Monoclinic LiCu2TaSe2S2 from first principles

This crystal was built from LiCu2TaSe4 (P-42m; itself a constructed crystal) by replacing 50% of the Se by S in an ordered pattern.

How was it computed?
VASP relaxed the cell in PBEsol, with PBE PAW potentials (Li_sv, S, Cu, Se, Ta_pv), a 520 eV cutoff, Gaussian smearing of 0.02 eV. That geometry also served for G0W0@r2SCAN (VASP). A copy was also relaxed with the machine-learned potential SevenNet-0.

Computing times, on virtual CPUs of a shared Intel Xeon server
Method | k-points | One run
PBEsol (VASP) | 5×5×4 | not given
r2SCAN (GPAW) | 5×5×4 | 2 min on 4 CPUs
DD-RSH-CAM (VASP) | 3×3×3 | not given
HSE06 (VASP) | 3×3×3 | not given
G0W0@r2SCAN (VASP) | 2×2×2 | not given
evGW@r2SCAN (VASP) | 2×2×2 | not given
G0W0+BSE (VASP) | 5×5×4 | not given
SevenNet-0 | n/a | under 1 s on 1 CPU
One run is the wall time to compute the 8-atom cell from scratch, at fixed geometry with those k-points, plus any analysis of its bands, orbitals and charges, which differs between methods. One run of DD-RSH-CAM (VASP) leaves out the run for its permittivity. Semilocal runs correct the energies, forces and stresses of HSE06 (VASP) for a coarse k-mesh, and a single run's time leaves them out. The time of a method with +BSE in its name includes its semilocal bands and screening, but not the run whose gap it borrows.

The G0W0@r2SCAN gap is rough, as its basis and k-mesh aren't fully converged. The formation energy's elemental references include the S8 molecule.

Where are the atoms?
Monoclinic, P2 (No. 3), with a = 5.518 Å, b = 5.519 Å, c = 6.090 Å, β = 92.6°
Li 1a (0, 0.985, 0)
Cu 1b (0, 0.506, 1/2), 1d (1/2, 0.990, 1/2)
S 2e (0.234, 0.757, 0.290)
Se 2e (0.262, 0.251, 0.737)
Ta 1b (0, 0.002, 1/2)

What does the calculation predict?
Method | Band gap (eV) | Formation energy (eV/atom) | Volume per atom (Å³) | Mean static permittivity
PBEsol | 1.67 | −0.729 | 23.16 | 6.0
G0W0@r2SCAN | 2.76 | n/a | n/a | n/a
SevenNet-0 | n/a | −0.763 | 24.53 | n/a

In PBEsol the gap is indirect; the valence edge is mainly Cu d and Se p. evGW@r2SCAN tends to overestimate gaps. The self-consistent evGW@r2SCAN in the program VASP gives a band gap of 3.14 eV. LMBJ in the program VASP has no result, as it failed a test of convergence. Excitons were added by the Bethe-Salpeter equation (G0W0+BSE, in VASP), on r2SCAN bands moved rigidly to the gap of G0W0@r2SCAN. In tests, such excitons' binding energies lay 10 to 90% above those of published calculations. The ions are held still. In a polar crystal their screening weakens the real binding, at times severalfold if it is well under 1 eV. In G0W0+BSE, the lowest direct exciton's binding energy is 0.68 eV. The binding energy counts from the smallest direct gap, and that exciton is dark or weak.

What is known of its stability?
At 0 K, PBEsol finds no imaginary vibration at the zone centre. Its PBEsol energy of mixing from LiCu2TaSe4 and LiCu2TaS4 in the P-42m structure is −4 meV/atom.